Relaxed structures: Cr3Al on amorphous Al2O3

The learned potential PET-MAD made the oxide and the electrode by melting and quenching. DFT then relaxed the atoms toward forces of 0.1 eV/Å.

A periodic stack of oxide and electrode (Al81Cr70O87), relaxed in r2SCAN:
238
Lattice="10.5 0 0 0 10.5 0 0 0 27.4555" pbc="T T T"
O 4.377 0.153 0.005
O 8.738 2.82 0.035
O 0.69 7.079 0.189
Al 1.449 3.442 0.251
Al 8.283 0.018 0.417
O 8.942 6.173 0.398
O 6.365 7.039 0.373
O 8.731 8.711 0.359
O 3.221 2.889 0.498
Al 4.626 1.734 0.572
O 0.036 4.289 1.042
O 0.823 1.763 1.096
Al 5.073 6.082 1.109
O 2.042 9.554 1.246
Al 7.365 8.112 1.318
O 3.466 6.74 1.394
O 6.852 9.748 1.494
Al 10.366 6.015 1.564
Al 9.148 2.749 1.803
O 8.548 1.024 1.882
O 5.744 1.763 1.966
O 7.826 3.816 2.447
O 5.725 5.323 2.532
Al 6.827 0.424 2.775
Al 0.806 1.353 2.783
O 1.077 6.635 2.752
Al 2.07 9.73 2.915
Al 2.777 6.821 2.999
O 7.287 7.411 2.953
Al 6.422 2.934 3.125
Al 7.588 5.531 3.088
O 9.341 5.931 3.152
O 10.336 2.695 3.311
O 0.328 10.197 3.322
O 2.455 0.945 3.419
O 2.784 8.41 3.821
O 3.242 5.423 3.91
O 7.232 1.622 4.065
O 5.985 9.774 4.116
O 5.151 3.374 4.211
Al 0.097 6.543 4.246
Al 5.049 5.173 4.298
Al 6.501 8.073 4.399
O 7.051 5.117 4.733
O 5.193 6.941 4.786
Al 0.155 3.431 4.92
Al 0.038 9.786 5.022
O 0.716 5.136 5.134
O 0.39 8.046 5.149
Al 2.525 1.264 5.216
O 1.744 2.819 5.381
Al 2.523 5.056 5.537
O 9.071 3.158 5.641
Al 2.377 8.512 5.623
O 9.135 0.071 5.711
O 4.229 1.31 5.726
Al 7.959 1.623 5.692
O 1.683 10.207 5.679
Al 5.259 10.337 5.722
Al 4.964 2.973 5.97
O 7.357 8.183 5.952
Al 7.791 4.337 6.134
O 4.168 4.577 6.104
O 2.741 6.82 6.236
O 4.148 8.981 6.178
O 6.715 2.916 6.433
Al 4.506 7.202 6.408
O 6.77 0.358 6.539
Al 8.041 9.645 6.826
O 8.058 5.517 7.354
O 5.666 6.826 7.636
Al 7.475 7.153 7.594
O 8.613 8.509 8.024
Cr 7.078 2.127 8.408
Al 0.907 1.496 8.949
Al 0.041 4.278 9.011
Cr 2.17 5.747 9.004
Al 5.042 3.485 9.225
Al 4.251 9.191 9.213
Cr 7.669 4.606 9.295
Cr 3.51 1.273 9.372
Al 5.399 6.422 9.425
Cr 9 2.197 9.575
Cr 5.826 0.786 9.747
Cr 9.418 8.921 9.772
Cr 2.465 3.482 9.879
Al 1.742 9.55 9.857
Cr 10.213 6.723 10.235
Cr 2.601 7.095 10.205
Cr 8.051 0.407 10.405
Cr 6.491 8.859 10.386
Cr 7.02 2.794 10.797
Cr 8.971 4.398 10.951
Cr 3.722 4.979 10.95
Cr 10.418 0.156 11.148
Cr 2.281 1.32 11.142
Cr 0.385 2.841 11.157
Cr 7.519 6.745 11.186
Cr 1.006 5.237 11.275
Cr 4.668 7.701 11.348
Cr 4.449 2.528 11.464
Cr 5.986 4.743 11.47
Al 4.382 10.321 11.591
Cr 0.72 7.962 11.758
Cr 8.83 8.51 11.863
Cr 6.589 0.73 12.153
Al 8.811 1.908 12.497
Cr 2.226 3.662 12.515
Cr 9.636 5.989 12.592
Cr 2.164 9.88 12.559
Al 2.854 6.429 12.795
Al 6.447 8.835 12.831
Cr 7.726 4.501 12.917
Cr 5.488 6.401 13.101
Cr 0.897 1.672 13.217
Cr 6.101 2.657 13.162
Cr 3.541 1.706 13.421
Cr 0.028 9.838 13.396
Cr 3.883 8.597 13.527
Cr 4.169 4.291 13.626
Cr 7.767 6.96 13.907
Cr 10.205 3.597 14.017
Cr 1 5.409 14.13
Cr 10.163 7.546 14.079
Cr 4.909 0.089 14.261
Cr 8.509 9.415 14.363
Cr 7.088 0.604 14.644
Cr 6.222 4.807 14.615
Cr 1.992 0.279 14.692
Cr 7.883 2.985 14.844
Cr 1.902 7.777 14.762
Cr 9.587 1.129 14.881
Cr 2.378 3.187 15.043
Cr 8.847 5.344 15.181
Cr 4.345 6.724 15.223
Cr 5.859 8.357 15.173
Cr 5.457 2.379 15.403
Cr 0.442 9.314 15.778
Al 3.597 9.272 15.973
Cr 8.9 7.785 16.117
Cr 0.805 1.803 16.158
Cr 2.599 5.627 16.211
Cr 4.416 3.954 16.279
Cr 0.536 4.322 16.319
Cr 0.394 6.738 16.396
Al 3.437 1.374 16.547
Al 6.754 6.513 16.567
Cr 9.257 0.063 16.72
Cr 9.268 3.007 16.682
Cr 7.328 9.225 16.696
Cr 5.604 0.141 16.839
Cr 7.484 1.57 16.927
Cr 6.88 4.063 17.075
Al 2.213 8.009 17.621
Al 9.081 5.506 17.727
Al 2.462 3.398 17.788
Al 1.284 0.044 17.945
Al 5.118 8.368 17.906
Al 4.596 5.704 17.988
Cr 1.433 5.663 18.149
Al 9.81 8.57 18.253
Al 5.376 2.316 18.382
Cr 7.099 10.393 18.563
Cr 7.933 3.385 18.743
Al 0.059 3.593 18.849
Al 9.354 1.255 18.882
O 4.678 5.426 19.815
O 1.934 6.425 19.989
O 9.682 8.039 20.022
O 5.332 2.369 20.247
Al 6.32 5.639 20.448
O 7.379 4.234 20.62
O 6.83 7.26 20.671
Al 6.304 0.833 20.76
Al 0.543 7.15 20.755
O 7.157 9.691 20.829
Al 3.363 5.924 20.862
Al 8.242 8.305 21.029
Al 9.222 4.31 21.066
Al 5.577 8.632 21.388
Al 5.93 3.314 21.642
O 10.371 5.692 21.634
O 3.987 7.45 21.654
O 4.925 10.355 21.659
O 7.005 1.889 22.126
O 1.187 8.166 22.061
O 2.723 4.875 22.204
O 5.723 5.101 22.207
O 9.085 3.691 22.68
O 8.879 8.035 22.688
O 4.611 2.637 22.822
Al 1.039 5.227 22.917
Al 4.263 0.791 22.954
Al 2.699 7.631 22.997
O 6.198 8.097 22.989
Al 2.909 3.281 23.328
O 2.598 1.281 23.408
Al 8.126 2.464 23.37
Al 5.573 6.454 23.357
Al 10.477 8.013 23.577
O 1.192 3.643 23.659
O 1.263 6.699 23.909
O 3.102 9.152 23.954
O 4.018 6.772 24.145
Al 7.689 8.062 24.111
O 0.275 9.775 24.104
Al 1.911 10.426 24.334
O 9.437 1.729 24.37
O 5.128 0.774 24.522
O 7.777 9.851 24.564
Al 5.213 2.55 24.729
O 6.965 2.812 24.685
O 6.803 6.481 24.718
Al 10.479 3.185 24.838
Al 9.361 0.038 24.92
O 3.754 3.578 24.905
O 9.35 7.774 25.142
Al 4.14 8.205 25.135
O 9.805 4.597 25.512
Al 6.281 10.332 25.509
O 5.646 8.757 25.678
O 1.956 0.055 26.111
O 0.946 2.546 26.199
Al 6.445 5.975 26.354
Al 7.197 2.714 26.536
O 3.094 8.056 26.538
O 5.339 2.714 26.649
Al 3.803 4.009 26.623
O 9.725 0.187 26.655
O 7.15 0.839 26.689
O 7.285 4.531 26.703
O 4.816 5.422 26.922
Al 9.653 7.532 26.862
Al 0.726 0.982 26.981
Al 9.048 4.55 27.044
O 2.269 4.94 26.987
Al 2.993 9.686 27.303
Al 2.363 6.663 27.356

A periodic stack of oxide and electrode (Al81Cr70O87), relaxed in r2SCAN:
238
Lattice="10.5 0 0 0 10.5 0 0 0 27.6627" pbc="T T T"
O 7.068 2.548 0.145
O 2.293 1.569 0.259
O 6.719 7.59 0.442
Al 8.217 1.272 0.609
O 2.071 9.623 0.602
Al 1.974 7.838 0.773
Al 0.258 9.925 0.827
O 5.007 3.652 1.021
O 3.926 7.803 0.961
O 0.128 3.203 1.051
Al 6.794 4.234 1.079
Al 1.257 4.697 1.237
O 0.214 8.245 1.544
Al 2.456 0.517 1.745
O 1.929 6.387 1.784
O 10.16 5.361 1.991
O 8.53 0.826 2.198
O 6.394 5.654 2.224
Al 6.947 7.306 2.231
O 0.736 0.466 2.278
Al 9.516 3.746 2.286
Al 3.965 3.379 2.447
O 7.78 3.729 2.428
O 2.422 4.172 2.5
Al 10.243 6.987 2.668
Al 4.098 8.118 2.71
O 3.523 1.681 2.795
O 5.831 8.445 3.041
O 3.374 9.711 3.022
O 8.503 7.387 3.093
Al 9.86 0.98 3.291
Al 2.262 5.667 3.514
O 9.874 2.771 3.712
Al 6.743 4.671 3.823
O 3.703 6.72 3.838
O 4.877 4.029 3.868
Al 3.855 0.553 4.108
O 0.837 6.636 4.098
O 5.601 0.489 4.622
O 8.624 5.207 4.632
O 9.652 0.041 4.681
Al 6.016 9.263 4.652
O 6.422 6.276 4.817
O 7.125 3.176 4.938
Al 8.135 6.962 4.89
Al 8.877 3.515 5.002
O 2.261 4.339 5.035
Al 4.786 6.684 5.321
Al 3.959 4.009 5.432
O 7.471 8.742 5.358
O 4.628 8.468 5.514
O 3.002 0.368 5.643
Al 6.189 1.887 5.683
Al 0.634 7.006 5.812
O 9.548 7.703 5.798
Al 9.057 9.449 5.817
O 4.531 2.483 6.116
O 9.892 2.984 6.33
Al 3.152 9.215 6.331
Al 1.058 3.858 6.351
O 4.367 5.392 6.475
O 1.826 8.098 6.495
O 0.781 5.564 6.826
O 7.261 1.431 6.976
Al 3.324 1.564 7.202
O 1.938 2.669 7.274
O 9.384 10.353 7.311
Al 9.016 1.669 7.431
Cr 1.593 6.443 8.416
Al 4.245 9.858 8.441
Al 4.323 5.081 8.562
Al 7.393 4.833 8.748
Cr 1.902 8.668 8.701
Al 10.036 9.795 8.886
Cr 6.63 1.603 8.964
Cr 0.603 2.56 9.138
Al 10.064 4.998 9.223
Cr 1.916 0.519 9.551
Cr 3.849 7.419 9.575
Al 8.024 7.415 9.575
Cr 8.686 2.786 9.724
Cr 4.471 1.286 9.911
Cr 3.044 3.124 9.997
Cr 0.163 7.408 9.957
Cr 2.051 5.157 10.127
Cr 5.974 3.488 10.214
Cr 5.837 6.17 10.328
Al 5.95 9.362 10.315
Cr 3.338 9.659 10.666
Cr 9.805 1.057 10.917
Cr 8.375 9.753 10.927
Cr 2.194 7.467 11.019
Cr 6.9 1.228 11.125
Cr 0.38 3.358 11.063
Cr 8.361 5.237 11.133
Cr 0.766 9.702 11.172
Cr 3.99 5.211 11.395
Cr 2.181 1.309 11.566
Cr 4.417 2.697 11.802
Cr 4.459 7.859 11.794
Al 0.373 5.743 11.939
Cr 8.387 3.094 11.992
Cr 6.899 7.346 11.964
Cr 9.2 7.704 11.965
Cr 4.765 0.192 12.447
Cr 6.25 4.228 12.492
Cr 2.168 3.778 12.642
Cr 6.957 9.411 12.834
Cr 0.164 1.824 12.947
Cr 2.755 9.367 12.923
Cr 0.705 8.117 12.967
Cr 8.099 5.515 13.237
Cr 9.599 10.018 13.162
Cr 5.344 6.117 13.271
Cr 2.741 6.537 13.338
Cr 7.891 0.969 13.368
Cr 3.201 1.597 13.65
Cr 5.895 2.24 13.689
Cr 10.411 4.053 13.757
Cr 3.928 4.089 13.98
Cr 8.645 7.851 14.018
Cr 4.582 8.39 14.027
Cr 1.241 10.487 14.132
Cr 8.3 3.196 14.309
Cr 0.006 6.419 14.371
Cr 5.753 10.268 14.933
Cr 6.551 7.257 15.118
Cr 1.788 2.649 15.199
Al 6.195 4.425 15.191
Cr 2.055 5.19 15.186
Cr 2.129 7.983 15.158
Cr 8.042 9.773 15.172
Al 9.766 1.311 15.322
Cr 3.429 10.433 15.25
Cr 10.387 9 15.422
Cr 8.585 5.509 15.535
Cr 4.271 6.285 15.478
Cr 4.632 2.13 15.599
Cr 6.932 1.373 15.933
Cr 10.426 3.951 15.906
Cr 4.213 8.573 16.296
Cr 0.652 6.498 16.507
Cr 3.899 4.289 16.556
Cr 8.79 7.692 16.567
Cr 6.637 8.932 16.828
Al 1.362 10.499 16.773
Al 8.226 3.386 17
Cr 6.67 6.065 17.212
Cr 2.801 6.732 17.398
Al 4.928 0.261 17.501
Al 2.946 2.036 17.539
Al 8.915 10.316 17.527
Al 0.175 2.189 17.748
Al 5.778 3.111 17.651
Al 1.655 4.452 17.737
Cr 9.139 5.838 17.682
Al 0.258 8.357 18.051
Al 5.045 7.656 18.439
Al 2.665 9.062 18.651
Al 7.805 7.933 18.797
Al 4.415 5.173 18.902
Al 3.565 0.752 20.171
O 2.357 9.872 20.373
O 4.885 2.042 20.474
O 7.915 8.46 20.527
O 7.738 0.998 20.588
O 4.661 4.684 20.706
O 10.172 3.459 20.804
O 10.176 0.744 20.992
O 2.442 2.039 20.999
Al 9.087 2.145 21.091
Al 8.808 9.975 21.059
Al 6.084 1.013 21.224
O 4.91 10.144 21.159
Al 3.823 3.182 21.344
Al 0.954 10.131 21.43
Al 1.179 3.19 21.593
Al 7.467 7.123 21.57
O 5.64 7.286 21.655
O 10.242 8.873 21.792
O 7.274 5.318 21.947
O 2.42 4.415 21.963
Al 5.486 5.552 21.964
Al 4.79 8.753 22.208
O 8.491 2.63 22.749
O 8.312 10.159 22.784
O 6.235 1.503 22.875
O 4.158 3.019 23.142
Al 8.242 4.353 23.141
O 8.106 7.51 23.14
O 1.285 0.028 23.192
O 0.804 2.813 23.346
O 3.333 8.652 23.265
Al 9.375 8.775 23.409
Al 3.272 4.504 23.499
O 4.795 5.471 23.622
Al 7.845 1.136 23.714
O 5.709 9.03 23.719
O 9.655 4.995 23.993
Al 1.827 9.095 24.076
Al 0.585 1.303 24.219
Al 5.218 2.03 24.261
Al 7.035 8.14 24.421
O 0.354 8.178 24.377
Al 0.545 4.099 24.537
O 9.445 0.881 24.742
O 7.328 4.448 24.688
Al 4.256 9.482 24.732
O 4.109 0.764 24.817
O 2.129 4.954 24.758
O 8.382 8.998 25.116
O 6.701 1.169 25.174
Al 5.691 5.161 25.237
O 6.593 6.827 25.53
O 2.627 9.531 25.581
O 1.501 1.636 25.664
O 5.093 3.433 25.666
Al 8.798 4.712 25.786
O 10.187 3.589 26.023
Al 0.103 7.669 26.08
O 5.239 9.051 26.231
Al 9.081 10.318 26.181
O 9.314 6.47 26.298
Al 2.933 0.739 26.386
Al 2.626 5.593 26.399
O 4.364 6.09 26.396
Al 6.091 0.124 26.483
O 1.638 7.061 26.779
Al 7.699 6.743 26.934
O 10.236 9.164 26.889
O 4.74 1.006 27.242
Al 0.744 2.415 27.229
Al 5.353 2.646 27.262
O 1.975 4.329 27.348
O 7.547 5.017 27.275
Al 5.039 7.586 27.263
O 7.62 10.404 27.288
O 9.886 1.01 27.478

A periodic stack of oxide and electrode (Al81Cr70O87), relaxed in r2SCAN:
238
Lattice="10.5 0 0 0 10.5 0 0 0 28.6134" pbc="T T T"
O 8.391 8.422 0.079
O 6.081 0.157 0.336
O 0.63 0.84 0.346
O 8.281 1.987 0.478
O 5.789 7.505 0.492
Al 6.543 5.949 0.612
Al 6.706 8.985 0.612
Al 9.504 7.222 0.748
Al 9.81 1.594 1.216
Al 2.128 1.519 1.33
Al 3.514 6.189 1.272
O 5.035 5.111 1.357
Al 1.993 8.865 1.506
O 8.106 6.347 1.59
Al 7.123 1.015 1.719
O 0.5 7.772 1.715
O 3.118 2.879 1.998
O 6.027 2.299 2.171
O 3.272 7.801 2.248
Al 4.814 3.486 2.261
O 7.074 9.667 2.255
O 2.269 10.463 2.321
O 0.593 2.247 2.409
O 2.256 5.372 2.364
O 8.87 1.009 2.613
Al 1.131 6.592 2.981
Al 8.359 6.099 3.271
Al 2.422 3.739 3.424
O 10.114 5.825 3.397
Al 10.08 1.493 3.763
O 4.2 4.196 3.836
Al 7.028 9.144 3.917
O 8.039 4.504 3.95
Al 2.244 0.374 4.064
Al 3.652 8.081 4.093
O 8.035 7.579 4.191
O 1.732 7.584 4.312
O 5.5 8.289 4.27
O 2.625 2.06 4.428
O 0.516 0.19 4.568
Al 9.965 4.521 4.622
O 1.325 4.452 4.752
O 9.878 2.744 4.942
O 3.27 9.714 4.875
O 7.477 10.469 4.955
Al 4.442 5.064 5.317
O 3.95 6.748 5.328
O 5.345 1.93 5.574
Al 7.501 4.451 5.654
Al 3.713 2.212 5.845
O 6.09 5.505 5.757
O 8.973 5.552 5.948
Al 8.567 7.31 5.898
Al 5.575 7.448 5.907
Al 6.84 1.222 5.989
Al 1.202 7.601 5.989
O 10.015 8.27 6.004
Al 0.092 9.973 6.168
O 7.801 2.813 6.365
O 3.46 3.965 6.403
Al 1.696 4.481 6.529
Al 9.557 2.493 6.739
O 7.157 7.937 6.733
O 1.61 9.165 6.778
Al 3.296 9.845 6.793
O 1.618 6.199 6.902
O 4.859 8.889 6.866
O 2.889 1.108 6.967
O 9.937 0.799 7.059
O 0.193 3.793 7.186
O 6.9 0.442 7.605
Al 6.455 9.231 7.956
Cr 4.01 4.103 8.558
Al 2.349 6.273 8.666
Cr 4.27 8.047 8.669
Al 2.429 1.77 8.766
Al 0.103 4.363 8.991
Cr 10.214 0.545 9.072
Al 7.212 1.435 9.137
Cr 1.6 8.889 9.088
Al 6.558 4.218 9.277
Al 3.881 10.358 9.642
Cr 4.679 6.024 9.741
Cr 7.032 7.107 9.657
Cr 4.74 2.365 9.931
Cr 2.411 4.024 10.062
Al 9.771 8.627 10.197
Cr 0.392 2.212 10.305
Cr 5.517 8.594 10.334
Cr 8.985 5.839 10.448
Cr 8.719 3.291 10.453
Cr 0.722 6.423 10.536
Cr 3.034 8.002 10.516
Cr 1.365 10.366 10.634
Cr 8.853 0.531 10.83
Cr 5.949 0.347 11.116
Cr 4.621 4.2 11.223
Cr 6.856 5.606 11.324
Cr 3.226 1.63 11.411
Cr 6.775 2.61 11.477
Cr 2.735 5.958 11.524
Cr 7.619 8.343 11.547
Cr 0.261 4.496 11.667
Cr 1.258 8.303 12.024
Cr 4.985 7.04 12.124
Cr 3.7 9.719 12.111
Cr 1.025 1.951 12.331
Cr 9.461 7.034 12.346
Cr 9.169 2.382 12.515
Cr 10.024 10.138 12.587
Cr 7.442 0.401 12.717
Cr 2.745 3.801 12.742
Cr 5.825 4.35 13.046
Cr 8.413 4.517 12.979
Cr 4.939 1.555 13.052
Cr 1.229 5.96 13.328
Cr 5.702 9.139 13.255
Cr 6.974 6.782 13.368
Cr 3.106 7.955 13.499
Cr 1.945 10.274 13.471
Cr 4.065 5.707 13.741
Cr 0.383 3.884 14.006
Al 8.462 8.804 14.021
Cr 7.015 2.529 14.248
Cr 0.517 7.925 14.222
Cr 0.298 1.631 14.415
Cr 2.721 2.206 14.364
Cr 8.668 0.932 14.627
Cr 9.075 6.161 14.57
Cr 3.93 10.211 14.729
Cr 4.76 3.401 14.811
Cr 6.501 10.435 14.91
Cr 2.45 4.458 15.145
Cr 6.656 5.306 15.058
Cr 4.939 7.635 15.086
Cr 8.885 3.51 15.217
Cr 0.036 9.942 15.16
Cr 2.356 6.703 15.544
Cr 5.048 1.379 15.928
Cr 7.256 7.733 15.873
Cr 2.231 8.923 15.9
Cr 2.039 0.777 16.025
Cr 0.184 5.591 16.033
Cr 0.977 3.081 16.229
Cr 4.36 5.433 16.211
Cr 9.795 7.744 16.359
Cr 8.575 9.772 16.495
Cr 10.005 1.417 16.68
Al 7.433 1.549 16.791
Cr 8.152 5.722 16.898
Al 6.258 3.798 17.036
Al 3.48 2.933 17.059
Al 5.914 9.461 17.187
Cr 6.069 6.523 17.382
Al 3.904 7.708 17.545
Al 0.543 9.804 17.669
Al 3.585 0.006 17.753
Al 9.426 3.645 17.756
Al 1.946 4.88 17.787
Al 1.377 7.389 17.941
Al 1.421 1.773 18.424
Al 8.068 8.163 18.476
Al 9.862 6.075 18.65
Al 8.962 0.562 18.721
Al 4.421 5.254 18.799
O 8.781 0.847 20.436
Al 8.241 9.589 21.058
O 9.98 9.097 21.548
Al 7.906 1.845 21.631
O 6.688 3.123 21.705
O 2.86 6.492 21.773
O 2.457 9.779 21.836
O 4.586 1.136 21.904
O 5.006 8.601 21.999
O 7.17 0.244 22.086
O 1.037 1.442 22.054
O 3.352 3.38 22.134
O 6.388 5.675 22.095
O 9.263 5.803 22.166
Al 3.227 8.146 22.211
O 7.791 8.178 22.196
Al 0.753 10.129 22.167
Al 2.843 1.228 22.258
Al 5.047 2.858 22.295
Al 9.454 7.548 22.341
O 9.043 3.017 22.357
Al 7.793 4.659 22.404
Al 6.248 7.342 22.425
Al 5.531 10.255 22.527
Al 2.639 4.987 22.654
Al 0.219 2.831 22.883
O 0.915 4.475 23.085
O 10.486 7.303 23.819
Al 10.044 5.527 23.891
O 0.634 9.894 23.908
O 2.948 7.96 23.969
O 2.858 1.138 24.068
O 5.252 2.782 24.08
O 8.097 5.1 24.206
O 3.532 5.277 24.231
O 5.917 7.362 24.21
O 5.303 10.357 24.251
O 0.263 2.262 24.561
Al 1.289 8.312 24.73
Al 4.224 6.882 24.832
Al 1.352 0.686 24.917
Al 4.414 1.363 24.96
Al 4.575 4.096 25.099
Al 6.972 6.17 25.101
O 10.356 5.048 25.633
O 5.515 5.414 25.741
Al 5.411 9.438 25.806
O 3.7 2.85 25.977
O 1.914 9.604 25.986
Al 0.105 3.251 26.061
O 1.618 7.1 26.14
O 4.288 8.062 26.242
O 8.21 6.825 26.252
O 4.62 0.401 26.491
O 6.938 9.245 26.532
O 1.218 1.444 26.587
O 9.954 9.462 26.841
O 9.059 3.428 26.928
Al 8.467 8.58 26.882
Al 8.982 5.319 26.964
Al 2.717 8.175 27.072
Al 2.523 2.526 27.183
O 1.458 3.947 27.235
Al 1.302 5.779 27.296
Al 0.883 10.266 27.44
O 6.011 2.597 27.571
Al 7.591 3.12 27.91
Al 5.064 1.224 27.979
O 7.491 4.93 28.11
O 10.181 6.099 28.13
O 2.695 6.476 28.321
O 2.075 9.176 28.416
O 3.283 1.606 28.485

A periodic stack of oxide and electrode (Al81Cr70O87), relaxed in r2SCAN:
238
Lattice="10.5 0 0 0 10.5 0 0 0 27.6186" pbc="T T T"
O 8.047 0.068 0.286
O 7.891 2.748 0.332
Al 4.804 4.795 0.367
O 5.2 3.011 0.694
Al 7.593 6.702 0.664
O 5.829 6.146 0.785
O 3.1 4.884 1.012
O 4.423 0.384 1.199
Al 2.109 7.188 1.204
O 3.742 8.162 1.194
O 0.575 6.018 1.266
Al 2.835 9.79 1.32
Al 0.622 1.691 1.407
Al 6.705 2.841 1.71
O 6.951 8.149 1.757
O 1.446 3.111 1.902
O 1.385 8.758 1.873
Al 8.306 0.281 1.984
Al 5.252 7.643 2.046
O 1.968 0.707 2.076
O 8.437 6.344 2.281
O 9.664 1.415 2.415
O 6.802 1.164 2.459
Al 2.024 4.71 2.522
Al 10.087 6.023 2.734
O 9.105 9.407 2.68
Al 5.213 0.396 2.783
O 6.565 4.065 2.894
O 2.456 6.443 2.862
Al 8.169 7.952 3.111
Al 2.53 2.09 3.189
O 5.19 9.209 3.236
Al 0.416 8.921 3.345
O 5.029 6.57 3.534
O 3.096 3.755 3.639
O 0.437 4.818 3.648
O 4.104 1.323 3.804
O 10.011 7.46 3.844
Al 10.101 1.127 4.101
Al 6.134 5.242 4.098
O 1.207 1.78 4.378
Al 3.211 6.941 4.383
O 7.314 7.961 4.736
O 1.815 8.22 4.704
O 0.058 10.013 4.746
Al 5.691 8.809 4.9
O 8.633 1.039 5.068
Al 3.526 4.151 5.308
Al 0.709 4.941 5.379
O 7.465 5.341 5.4
O 5.155 4.681 5.509
O 2.445 5.569 5.468
O 4.168 8.088 5.536
O 5.83 10.484 5.53
Al 4.419 1.272 5.625
Al 0.35 7.793 5.796
O 10.119 6.171 6.048
O 2.906 0.267 6.119
Al 7.176 1.204 6.115
Al 1.665 1.738 6.112
O 5.856 2.348 6.092
O 3.216 2.649 6.148
Al 8.21 6.882 6.087
O 0.57 3.399 6.194
Al 2.772 9.02 6.177
Al 9.43 10.317 6.266
Al 6.62 4.004 6.479
O 9.33 8.531 6.499
O 8.1 2.976 6.944
O 0.15 1.031 7.065
O 1.457 8.317 7.13
O 7.999 0.229 7.35
Al 9.851 2.898 7.367
Al 6.782 6.946 8.54
Cr 9.103 8.294 8.647
Al 9.194 5.664 8.694
Cr 0.787 8.487 8.917
Al 4.664 8.72 9.002
Al 7.726 0.485 9.126
Al 0.273 0.671 9.068
Al 2.725 3.02 9.146
Cr 1.404 5.348 9.135
Cr 8.057 3.31 9.183
Al 5.485 2.913 9.374
Cr 0.166 3.535 9.643
Cr 2.782 0.021 9.818
Cr 4.15 5.066 9.983
Cr 6.968 4.853 10.069
Al 5.336 0.393 10.341
Cr 0.204 6.995 10.429
Al 2.72 7.249 10.431
Cr 7.012 8.813 10.431
Cr 9.272 9.389 10.497
Cr 8.244 6.895 10.787
Cr 5.415 6.955 10.83
Al 9.22 1.998 10.925
Cr 1.41 1.865 10.995
Cr 2.087 4.636 11.029
Cr 9.799 5.039 11.013
Cr 1.287 9.485 11.007
Cr 3.891 2.348 11.382
Cr 6.704 2.268 11.6
Cr 4.263 8.815 11.614
Cr 7.728 0.197 11.86
Cr 3.005 0.346 11.909
Cr 5.065 4.243 11.862
Cr 8.025 4.17 12.108
Cr 0.081 0.594 12.467
Cr 3.735 6.11 12.471
Cr 6.48 5.925 12.595
Cr 7.45 8.106 12.744
Al 10.187 8.375 12.692
Cr 5.855 10.114 12.681
Al 0.194 3.437 12.775
Cr 1.212 6.078 12.843
Cr 2.376 8.073 13.12
Cr 9.401 6.057 13.328
Cr 8.555 2.012 13.443
Cr 2.742 3.964 13.428
Cr 4.958 7.572 13.632
Cr 2.039 1.717 13.671
Cr 4.412 2.189 13.662
Al 6.57 3.551 13.99
Al 3.884 10.108 14.037
Cr 8.778 10.29 14.056
Cr 1.203 9.894 14.244
Cr 6.388 0.932 14.409
Cr 4.611 4.9 14.578
Cr 8.908 4.124 14.7
Cr 7.171 6.28 14.665
Cr 0.763 4.879 14.857
Cr 8.979 8.18 14.93
Cr 6.284 8.955 14.932
Cr 10.439 1.902 15.008
Cr 2.847 6.209 14.974
Cr 0.746 7.597 15.072
Cr 8.035 1.927 15.728
Cr 2.438 3.499 15.706
Cr 2.522 0.721 15.844
Cr 3.426 8.554 15.762
Cr 5.262 6.811 15.904
Cr 9.423 6.15 15.988
Cr 10.163 10.304 16.001
Al 5.447 2.804 16.142
Cr 4.789 0.297 16.301
Cr 7.065 4.816 16.389
Cr 7.702 9.913 16.408
Cr 9.775 3.762 16.614
Cr 7.476 7.46 16.805
Cr 3.922 4.869 16.879
Cr 1.655 9.519 17.029
Al 1.272 5.794 17.2
Al 0.887 1.799 17.428
Cr 3.491 7.268 17.425
Cr 9.843 8.155 17.535
Cr 5.384 8.803 17.497
Al 3.587 2.221 17.758
Cr 8.972 0.943 17.901
Al 7.601 3.113 18.071
Al 6.346 0.727 18.217
Cr 3.542 10.055 18.192
Al 8.632 5.658 18.296
Al 5.787 6.29 18.298
Cr 7.78 8.902 18.401
Cr 10.211 10.239 18.719
Al 1.516 7.892 18.955
O 9.186 5.758 20.015
Al 9.4 7.578 20.076
O 3.119 0.224 20.537
O 0.149 0.25 20.571
O 1.638 8.068 20.778
Al 1.635 9.877 20.987
Al 9.329 4.619 21.358
Al 9.616 1.352 21.501
O 10.277 3.058 21.5
O 7.898 1.326 21.555
Al 3.729 1.447 21.614
O 5.107 2.617 21.569
O 8.944 8.17 21.611
O 7.62 4.114 21.668
O 0.985 5.477 21.765
Al 6.825 2.586 22.022
O 2.704 2.881 22.037
O 6.403 6.913 21.968
Al 2.246 6.836 22.056
Al 1.244 3.799 22.242
O 3.578 5.537 22.293
O 3.766 7.999 22.434
Al 4.229 3.895 22.565
Al 7.564 8.135 22.65
O 1.713 10.06 22.784
O 9.154 5.504 22.903
Al 7.341 5.56 22.859
Al 4.879 6.656 22.898
O 4.16 0.554 23.171
O 9.644 0.709 23.213
O 5.764 4.796 23.276
Al 3.344 9.447 23.293
O 7.028 9.59 23.343
O 1.456 7.203 23.638
Al 7.87 0.538 23.687
O 6.662 1.898 23.74
Al 0.161 5.93 23.747
O 0.763 4.17 23.931
Al 0.577 0.153 24.007
O 7.549 7.001 24.108
O 4.268 3.218 24.264
Al 5.008 1.628 24.351
O 5.01 6.583 24.772
O 3.16 8.927 24.944
O 1.089 1.597 24.985
Al 5.129 4.713 25.049
Al 0.341 3.203 25.313
O 10.429 6.587 25.395
Al 6.473 7.368 25.441
Al 1.391 7.904 25.366
O 0.688 9.627 25.434
O 8.13 0.327 25.525
O 9.151 2.951 25.795
O 4.75 0.92 25.986
O 6.578 4.585 26.044
O 5.772 8.998 26.079
Al 4.149 9.668 26.157
O 3.973 4.6 26.415
Al 1.421 0.604 26.457
O 0.899 4.287 26.638
Al 7.431 9.537 26.613
Al 8.081 4.086 26.721
O 7.692 7.767 26.783
Al 8.755 1.441 26.854
O 1.664 7.192 27.027
Al 0.147 5.949 27.054
O 2.622 2.187 27.181
Al 2.508 3.961 27.21
O 2.7 10.092 27.174
O 0.025 1.185 27.447
O 8.838 5.498 27.436
Al 4.261 1.656 27.572
